Relaxed structures: I41/amd LuPO4(110) on Pmn21 Cu2MgSiS4(110)

2 cells of LuPO4(110) on 1 of Cu2MgSiS4(110), with [001] along [001]; the film is strained by +4.1% and +3.9% in the plane and −5.1% along its normal. The learned potential PET-MAD placed the film on the substrate, for up to three pairs of terminations. DFT then relaxed up to 6 Å on each side of the interface, with the rest of the substrate held and the rest of the film rigid, and the same atoms of each slab alone.

The interface (16 Cu, 16 Lu, 8 Mg, 64 O, 16 P, 32 S and 8 Si atoms), relaxed in r2SCAN+rVV10:
160
Lattice="6.1539 0 0 0 9.8552 0 0 0 51.2" pbc="T T F"
S 3.647 2.237 6.836
S 0.833 4.789 7.358
Mg 5.863 2.689 7.604
Cu 2.945 4.131 7.781
S 3.761 8.83 7.963
Si 3.096 0.908 8.416
S 0.938 0.838 8.49
Cu 5.838 8.843 8.636
S 4.085 5.454 9.163
Si 0.078 5.375 9.251
S 0.879 7.3 9.669
Cu 3.183 7.523 9.708
S 3.843 1.63 10.336
Cu 6.133 1.809 10.353
Mg 3.134 3.938 10.845
S 0.669 3.972 10.783
Mg 0.043 8.143 11.8
S 3.764 8.082 11.832
Cu 3.069 0.379 12.139
S 0.801 0.579 12.175
Cu 6.146 4.706 12.846
S 3.878 4.773 13.038
Si 3.124 6.746 13.373
S 0.987 6.677 13.454
S 4.064 1.295 13.988
Si 0.047 1.226 14.069
S 0.801 3.199 14.403
Cu 3.069 3.266 14.595
S 3.878 7.393 15.267
Cu 6.146 7.592 15.302
S 0.685 9.76 15.622
Mg 3.137 9.698 15.695
Mg 0.06 3.992 16.61
S 3.762 3.93 16.683
Cu 3.069 6.097 17.003
S 0.801 6.297 17.039
Cu 6.146 0.568 17.71
S 3.878 0.636 17.902
Si 3.124 2.609 18.237
S 0.987 2.539 18.318
Si 0.047 6.944 18.933
S 4.064 7.013 18.851
S 0.801 8.917 19.267
Cu 3.069 8.984 19.459
S 3.878 3.255 20.13
Cu 6.146 3.455 20.166
S 0.686 5.628 20.503
Mg 3.135 5.554 20.54
S 3.776 9.699 21.505
Mg 0.084 9.753 21.477
Cu 3.019 2.002 21.869
S 0.758 2.206 21.965
Cu 0.107 6.263 22.655
S 3.973 6.383 22.711
Si 3.186 8.339 23.033
S 1.061 8.278 23.175
S 3.97 2.826 23.749
Cu 2.868 4.733 23.688
Si 6.104 2.955 23.826
S 0.775 4.842 24.335
Cu 0.071 9.425 24.779
S 4.032 9.038 24.867
Mg 2.847 1.29 25.526
S 0.439 1.699 25.492
O 0.19 8.05 26.606
O 5.139 4.472 26.715
O 3.151 2.768 26.785
O 2.193 9.693 26.933
Lu 0.974 3.668 27.508
P 4.142 3.684 27.532
Lu 4.258 8.648 27.626
P 1.162 8.746 27.555
O 3.098 4.575 28.298
O 2.142 7.765 28.302
O 5.134 2.843 28.432
O 0.113 9.492 28.47
O 0.56 5.314 28.927
O 4.731 6.992 28.9
O 3.676 0.416 29.003
O 1.628 2.091 28.966
P 2.64 1.262 29.802
Lu 5.716 1.263 29.844
Lu 2.627 6.157 29.766
P 5.72 6.157 29.759
O 1.675 0.398 30.646
O 3.603 2.125 30.648
O 4.727 5.315 30.593
O 0.538 7.025 30.593
O 0.106 2.874 31.231
O 2.084 4.561 31.218
O 3.198 7.799 31.205
O 5.175 9.489 31.237
P 1.101 3.715 32.06
Lu 4.179 3.715 32.058
Lu 1.102 8.642 32.058
P 4.178 8.642 32.06
O 2.076 2.859 32.895
O 0.125 4.569 32.897
O 5.153 7.786 32.895
O 3.202 9.497 32.897
O 0.538 0.398 33.472
O 4.74 2.105 33.475
O 3.615 5.326 33.472
O 1.663 7.033 33.475
Lu 2.641 1.251 34.316
P 5.716 1.25 34.311
P 2.639 6.178 34.311
Lu 5.718 6.179 34.316
O 4.726 0.427 35.156
O 0.551 2.07 35.162
O 1.649 5.354 35.156
O 3.628 6.997 35.162
O 3.187 2.894 35.712
O 5.166 4.533 35.707
O 0.109 7.821 35.712
O 2.09 9.46 35.707
Lu 1.102 3.715 36.557
P 4.178 3.715 36.559
P 1.101 8.642 36.559
Lu 4.179 8.642 36.557
O 5.153 2.859 37.395
O 3.202 4.569 37.396
O 2.076 7.786 37.395
O 0.125 9.497 37.396
O 3.615 0.398 37.971
O 1.663 2.105 37.974
O 0.538 5.326 37.971
O 4.74 7.033 37.974
P 2.639 1.25 38.81
Lu 5.718 1.251 38.816
Lu 2.641 6.179 38.816
P 5.716 6.178 38.81
O 1.659 0.408 39.653
O 3.619 2.093 39.654
O 4.736 5.336 39.653
O 0.542 7.021 39.654
O 0.123 2.874 40.257
O 2.076 4.559 40.258
O 3.2 7.802 40.257
O 5.153 9.486 40.258
P 1.1 3.715 41.1
Lu 4.179 3.712 41.125
Lu 1.102 8.64 41.125
P 4.177 8.643 41.1
O 2.08 2.85 41.929
O 0.119 4.577 41.932
O 5.157 7.777 41.929
O 3.196 9.504 41.932
O 0.49 0.308 42.613
O 4.788 2.189 42.608
O 3.567 5.235 42.613
O 1.711 7.117 42.608
Lu 2.641 1.251 43.294
Lu 5.718 6.179 43.294
P 5.715 1.249 43.51
P 2.639 6.177 43.51
O 4.594 0.558 44.29
O 0.679 1.944 44.292
O 1.517 5.486 44.29
O 3.756 6.872 44.292

The strained slab of I41/amd LuPO4(110) alone (16 Lu, 64 O and 16 P atoms), relaxed in r2SCAN+rVV10:
96
Lattice="6.1539 0 0 0 9.8552 0 0 0 30.72" pbc="T T F"
O 3.059 3.031 6.582
O 5.31 4.407 6.582
O 6.136 7.959 6.582
O 2.233 9.334 6.582
P 4.185 3.719 7.362
P 1.108 8.646 7.362
Lu 1.107 3.719 7.565
Lu 4.184 8.646 7.565
O 5.111 2.769 8.252
O 3.258 4.668 8.252
O 2.034 7.697 8.252
O 0.181 9.596 8.252
O 3.629 0.389 8.902
O 1.663 2.121 8.902
O 0.552 5.317 8.902
O 4.74 7.049 8.902
P 2.646 1.255 9.734
Lu 5.723 1.255 9.716
Lu 2.646 6.183 9.716
P 5.723 6.183 9.734
O 1.661 0.413 10.569
O 3.632 2.098 10.569
O 4.738 5.34 10.569
O 0.555 7.025 10.569
O 0.116 2.881 11.142
O 2.099 4.557 11.142
O 3.192 7.809 11.142
O 5.175 9.485 11.142
P 1.107 3.719 11.986
Lu 4.185 3.719 11.983
Lu 1.108 8.646 11.983
P 4.184 8.646 11.986
O 2.083 2.863 12.821
O 0.131 4.574 12.822
O 5.16 7.79 12.821
O 3.208 9.501 12.822
O 0.545 0.402 13.398
O 4.747 2.11 13.4
O 3.622 5.33 13.398
O 1.67 7.037 13.4
Lu 2.647 1.255 14.242
P 5.723 1.254 14.237
P 2.646 6.182 14.237
Lu 5.724 6.183 14.242
O 4.733 0.431 15.082
O 0.558 2.074 15.087
O 1.656 5.358 15.082
O 3.635 7.002 15.087
O 3.193 2.898 15.638
O 5.173 4.537 15.632
O 0.116 7.825 15.638
O 2.096 9.464 15.632
Lu 1.108 3.719 16.482
P 4.184 3.719 16.485
P 1.107 8.646 16.485
Lu 4.185 8.646 16.482
O 5.16 2.863 17.32
O 3.208 4.574 17.321
O 2.083 7.79 17.32
O 0.131 9.501 17.321
O 3.622 0.402 17.896
O 1.67 2.11 17.899
O 0.545 5.33 17.896
O 4.747 7.037 17.899
P 2.646 1.254 18.736
Lu 5.724 1.255 18.741
Lu 2.647 6.183 18.741
P 5.723 6.182 18.736
O 1.665 0.412 19.578
O 3.626 2.097 19.579
O 4.742 5.34 19.578
O 0.549 7.025 19.579
O 0.13 2.878 20.183
O 2.083 4.563 20.184
O 3.207 7.806 20.183
O 5.16 9.49 20.184
P 1.107 3.719 21.025
P 4.184 8.647 21.025
Lu 4.185 3.716 21.05
Lu 1.108 8.644 21.05
O 2.086 2.854 21.854
O 0.126 4.581 21.857
O 5.163 7.781 21.854
O 3.203 9.508 21.857
O 0.497 0.312 22.539
O 4.794 2.194 22.533
O 3.574 5.239 22.539
O 1.717 7.121 22.533
Lu 2.648 1.255 23.219
Lu 5.725 6.183 23.219
P 5.722 1.253 23.436
P 2.645 6.181 23.436
O 4.6 0.562 24.216
O 0.686 1.948 24.218
O 1.523 5.49 24.216
O 3.763 6.876 24.218
